Relaxed structures from a DFT study of interstitial C in a stack of amorphous Al2O3 between Mo(110) electrodes with 6.2 more O per nm²

They can include metastable forms and reference structures, such as a clean host or a free molecule. Learned potentials proposed many of the starting structures, and made any amorphous part.

A periodic cell (Al66CMo80O113), relaxed in r2SCAN:
260
Lattice="10.3305 0 0 -0.961 10.8722 0 -0.2995 -0.2662 28.168" pbc="T T T"
Mo 1.611 2.448 0.012
Mo 9.375 2.976 0.029
Mo 6.491 3.823 0.003
Mo 8.799 5.826 0.033
Mo 6.886 1.119 0.111
Mo 4.253 1.675 0.105
Mo 1.054 5.277 0.102
Mo 3.418 9.94 0.058
Mo 0.817 10.61 0.089
Mo 3.58 7.254 0.176
Mo -0.456 9.569 2.127
Mo 7.26 10.178 2.139
Mo 2.942 0.722 2.223
Mo 7.943 2.025 2.216
Mo 5.317 2.731 2.247
Mo 2.676 3.442 2.171
Mo 0 4.087 2.246
Mo 7.693 4.792 2.195
Mo 2.427 6.152 2.212
Mo -0.227 6.888 2.223
Mo 7.447 7.526 2.174
Mo 4.838 8.172 2.2
Mo 0.291 1.399 2.252
Mo 5.069 5.446 2.25
Mo 2.152 8.883 2.271
Mo 4.621 10.829 2.252
Mo 9.393 0.385 4.429
Mo 4.137 1.721 4.449
Mo 1.484 2.427 4.436
Mo 3.887 4.456 4.433
Mo 1.238 5.163 4.435
Mo 6.292 6.5 4.432
Mo 0.987 7.873 4.408
Mo 8.664 8.554 4.433
Mo 6.782 1.038 4.462
Mo 9.167 3.109 4.454
Mo 6.542 3.753 4.464
Mo 8.91 5.826 4.466
Mo 3.652 7.187 4.46
Mo 6.047 9.224 4.472
Mo 3.424 9.881 4.467
Mo 0.749 10.575 4.453
Mo 5.306 2.724 6.638
Mo 2.683 3.404 6.649
Mo 2.428 6.139 6.621
Mo -0.449 9.592 6.612
Mo 2.938 0.681 6.692
Mo 0.277 1.396 6.676
Mo 0.031 4.12 6.684
Mo 7.729 4.8 6.682
Mo 5.089 5.452 6.66
Mo -0.216 6.858 6.688
Mo 7.454 7.556 6.657
Mo 2.218 8.846 6.712
Mo 5.61 -0.05 6.782
Mo 7.941 2.049 6.775
Mo 4.877 8.108 6.765
Mo 7.206 10.219 6.754
Mo 8.839 5.992 8.749
Mo 9.583 0.531 8.83
Mo 0.985 7.973 8.789
Mo 4.322 1.488 8.941
C 7.966 2.009 8.926
Mo 1.607 2.397 8.891
Mo 6.509 3.5 8.876
Mo 3.886 4.313 8.867
Mo 1.37 5.167 8.855
Mo 6.185 6.184 8.861
Mo 8.846 8.701 8.852
Mo 3.532 9.728 8.935
Mo 0.937 10.562 8.885
Mo 9.415 3.428 8.95
Mo 3.59 7.041 8.981
Mo 6.241 9.132 9.103
Mo 6.723 0.647 9.679
O 4.891 3.072 10.094
O -0.28 5.044 10.14
O 7.506 7.495 10.059
O 2.613 1.196 10.24
O 4.586 5.736 10.246
O 1.712 6.702 10.224
O 0.051 2.163 10.322
O 2.304 3.87 10.25
O 4.352 8.403 10.368
O 6.785 4.502 10.946
O 6.137 10.001 11.024
Al 0.238 6.541 11.391
Al 3.575 0.297 11.591
O 7.241 1.541 11.624
Al 2.8 3.176 11.785
Al 5.331 5.176 11.802
Al 7.607 7.294 11.845
Al 7.372 3.232 12.015
Al -0.038 2.16 12.085
O 0.431 8.197 12.105
Al 8.07 0.045 12.183
O 3.966 1.924 12.233
O 8.935 6.226 12.157
O 9.823 0.459 12.308
O 5.909 6.854 12.256
Al 4.612 8.222 12.292
O 8.087 8.911 12.449
O 1.218 10.446 12.426
O 9.059 3.381 12.526
Al -0.461 9.757 12.531
O 3.709 4.564 12.585
O 3.662 9.917 12.585
O 0.911 5.504 12.691
O 3.09 7.313 12.692
Al 1.99 8.798 12.831
O 1.453 2.736 12.891
O 6.081 3.808 13.259
Al 2.527 5.758 13.349
Al 9.598 4.921 13.364
Al 4.71 2.609 13.66
O 6.633 10.569 13.868
O 5.057 8.583 14.119
Al 4.777 10.426 14.133
Al 7.809 9.302 14.201
O 5.633 1.331 14.332
O 8.155 5.333 14.401
O -0.786 9.626 14.365
O 1.748 8.599 14.553
Al 1.768 3.21 14.741
O 0.099 4.088 14.805
O 3.41 2.48 14.883
Al 6.775 4.296 14.893
O 2.288 5.076 14.988
O 7.413 7.888 15.095
O 8.006 3.03 15.419
O -0.181 6.918 15.425
Al 0.191 8.684 15.511
O 5.889 5.817 15.627
Al 8.418 6.537 15.615
Al 5.614 7.669 15.596
O 3.682 10.464 15.596
Al 2.847 8.992 15.874
Al 4.688 1.468 15.973
O 5.582 3.364 16.075
Al 0.829 5.551 16.08
O 0.977 2.306 16.202
Al 9.621 3.155 16.237
O 3.92 7.683 16.332
O 1.396 9.252 16.831
Al 7.127 2.61 16.905
O 6.354 9.115 17.011
O 9.236 9.083 17.016
O 6.169 1.117 17.1
O -0.429 4.699 17.146
Al 5.588 4.93 17.213
O 8.105 6.622 17.334
O 1.731 6.377 17.422
O 3.484 1.367 17.469
O 8.784 2.111 17.583
Al 1.748 1.7 17.652
Al 7.786 8.326 17.676
O 7.131 4.208 17.8
Al 3.582 6.674 17.76
O 3.875 4.792 17.896
Al 5.71 10.49 17.906
Al 0.226 9.554 18.039
O 5.437 6.609 18.102
Al 8.688 5.22 18.486
O 1.154 0.32 18.612
O 4.198 9.902 18.593
Al 4.174 0.483 18.841
O 1.687 2.968 18.922
Al 1.136 6.803 19.055
Al 2.979 4.146 19.235
O 7.573 0.317 19.303
Al 8.492 1.933 19.318
O 2.969 7.566 19.26
O 0.334 8.531 19.447
O -0.514 6.342 19.486
O 7.583 8.182 19.48
Al 6.279 6.841 19.616
O 9.266 3.769 19.704
O 7.467 5.633 19.905
O 2.174 10.341 19.887
O 5.115 1.342 19.978
O 2.058 5.465 20.02
Al 3.389 9.089 20.145
Al 0.452 3.046 20.186
O -0.34 1.418 20.329
O 7.168 2.721 20.289
Al 9.181 7.845 20.371
Al 1.5 -0.129 20.458
O 3.808 3.499 20.649
O 4.936 6.625 20.749
Al 6.485 0.386 20.792
Al 7.747 4.281 20.938
Al 5.461 2.791 21.034
Al 3.163 6.537 20.957
O 4.754 9.639 21.161
O -0.836 9.812 21.285
O 2.61 8.083 21.671
Al 9.501 0.476 21.836
O 2.006 0.812 21.821
O 1.109 3.533 21.792
O 6.113 4.372 21.865
O 6.925 10.555 21.931
O 6.036 1.519 22.213
Al 2.896 3.782 22.2
O 9.065 7.52 22.173
O 8.874 4.699 22.285
O 8.918 2.105 22.449
O 3.444 5.473 22.407
Al 5.316 5.899 22.421
Al 5.87 9.189 22.461
O 6.254 7.481 22.686
Al -0.354 3.452 22.823
Al -0.992 9.144 23.114
Al 3.005 0.876 23.214
Al 7.377 1.938 23.225
O 3.665 2.576 23.233
Al 8.916 6.13 23.282
Al 2.207 8.526 23.327
O -0.128 0.117 23.483
O 2.836 10.159 23.662
O 0.509 8.558 23.859
O 5.361 9.233 24.178
O 7.096 3.307 24.303
O 0.028 5.781 24.282
O 5.142 5.873 24.318
O 7.931 8.979 24.322
O 0.148 3.012 24.41
O 7.605 6.134 24.443
O 7.398 0.857 24.609
O 2.509 7.293 24.593
Al 6.609 7.691 24.553
Al 0.48 1.247 24.744
O 2.209 1.295 24.764
O 2.559 4.318 24.876
Al 3.489 5.855 25.034
Al 4.123 10.257 24.952
Al 6.45 4.798 25.055
Al 3.533 2.666 25.164
Al 0.686 7.264 25.199
Al 7.528 10.498 25.232
O 4.849 1.125 25.29
Al 0.816 4.451 25.353
Al 6.302 2.14 25.48
O 5.123 3.561 25.741
O 9.906 0.416 25.999
O 6.579 7.749 26.448
O 1.179 5.98 26.457
O -0.376 8.093 26.451
O 4.117 9.43 26.499
O 7.013 5.003 26.813
O 4.049 5.895 26.755
O 7.291 2.32 26.945
O 0.331 3.49 26.853
O 6.747 10.419 26.898
O 2.959 2.642 26.957
Mo 8.366 7.938 27.878
Mo 5.863 6.38 27.965
Mo 5.664 8.943 27.973
Mo 9.352 0.269 28.074
Mo 3.792 4.255 28.156
Mo 0.674 7.541 28.155
